Relaxed crystal structures

LaMn3Rh4O12 (Im-3), relaxed in r2SCAN+U:
{"group": "Im-3", "cell": {"a": 7.531}, "sites": [["La", "2a", 0, 0, 0], ["Mn", "6b", 0, 0.5, 0.5], ["Rh", "8c", 0.25, 0.25, 0.25], ["O", "24g", 0, 0.1722, 0.3126]]}
